Relaxed structures: Y2SiMoO8

In Y2SiMoO8, every Mo atom was replaced by Cr or W. Each began in the structure of Y2SiMoO8, and the atoms and the lattice relaxed within its symmetry.

Y2SiMoO8 (I-4), relaxed in PBEsol (Quantum ESPRESSO):
{"group": "I-4", "cell": {"a": 5.014, "c": 10.913}, "sites": [["Mo", "2b", 0, 0, 0.5], ["O", "8g", 0.1521, 0.7321, 0.4186], ["O", "8g", 0.1594, 0.2711, 0.8334], ["Si", "2d", 0, 0.5, 0.75], ["Y", "2a", 0, 0, 0], ["Y", "2c", 0, 0.5, 0.25]]}

Y2SiCrO8 (I-4), relaxed in PBEsol (Quantum ESPRESSO):
{"group": "I-4", "cell": {"a": 4.929, "c": 11.037}, "sites": [["Cr", "2b", 0, 0, 0.5], ["O", "8g", 0.1367, 0.7483, 0.4218], ["O", "8g", 0.1408, 0.2528, 0.8307], ["Si", "2d", 0, 0.5, 0.75], ["Y", "2a", 0, 0, 0], ["Y", "2c", 0, 0.5, 0.25]]}

Y2SiWO8 (I-4), unstable to distortion according to a learned potential, relaxed in HSE06 (VASP):
{"group": "I-4", "cell": {"a": 5.035, "c": 10.961}, "sites": [["O", "8g", 0.1515, 0.7316, 0.4187], ["O", "8g", 0.1604, 0.2753, 0.833], ["Si", "2d", 0, 0.5, 0.75], ["W", "2b", 0, 0, 0.5], ["Y", "2a", 0, 0, 0], ["Y", "2c", 0, 0.5, 0.25]]}

Y2SiWO8 (I-4), unstable to distortion according to a learned potential, relaxed in r2SCAN (VASP):
{"group": "I-4", "cell": {"a": 5.047, "c": 10.979}, "sites": [["O", "8g", 0.1523, 0.7305, 0.4184], ["O", "8g", 0.1606, 0.2758, 0.8331], ["Si", "2d", 0, 0.5, 0.75], ["W", "2b", 0, 0, 0.5], ["Y", "2a", 0, 0, 0], ["Y", "2c", 0, 0.5, 0.25]]}

Y2SiCrO8 (I-4), held on the lattice of Y2SiMoO8, relaxed in HSE06 (VASP):
{"group": "I-4", "cell": {"a": 5.022, "c": 10.986}, "sites": [["Cr", "2b", 0, 0, 0.5], ["O", "8g", 0.1302, 0.7537, 0.4225], ["O", "8g", 0.1355, 0.254, 0.83], ["Si", "2d", 0, 0.5, 0.75], ["Y", "2a", 0, 0, 0], ["Y", "2c", 0, 0.5, 0.25]]}

Y2SiCrO8 (I-4), held on the lattice of Y2SiMoO8, relaxed in PBEsol (Quantum ESPRESSO):
{"group": "I-4", "cell": {"a": 5.014, "c": 10.912}, "sites": [["Cr", "2b", 0, 0, 0.5], ["O", "8g", 0.1348, 0.7505, 0.4215], ["O", "8g", 0.1385, 0.2535, 0.8307], ["Si", "2d", 0, 0.5, 0.75], ["Y", "2a", 0, 0, 0], ["Y", "2c", 0, 0.5, 0.25]]}

Y2SiCrO8 (I-4), held on the lattice of Y2SiMoO8, relaxed in r2SCAN (VASP):
{"group": "I-4", "cell": {"a": 5.036, "c": 10.996}, "sites": [["Cr", "2b", 0, 0, 0.5], ["O", "8g", 0.1337, 0.7493, 0.4219], ["O", "8g", 0.1367, 0.2554, 0.8301], ["Si", "2d", 0, 0.5, 0.75], ["Y", "2a", 0, 0, 0], ["Y", "2c", 0, 0.5, 0.25]]}
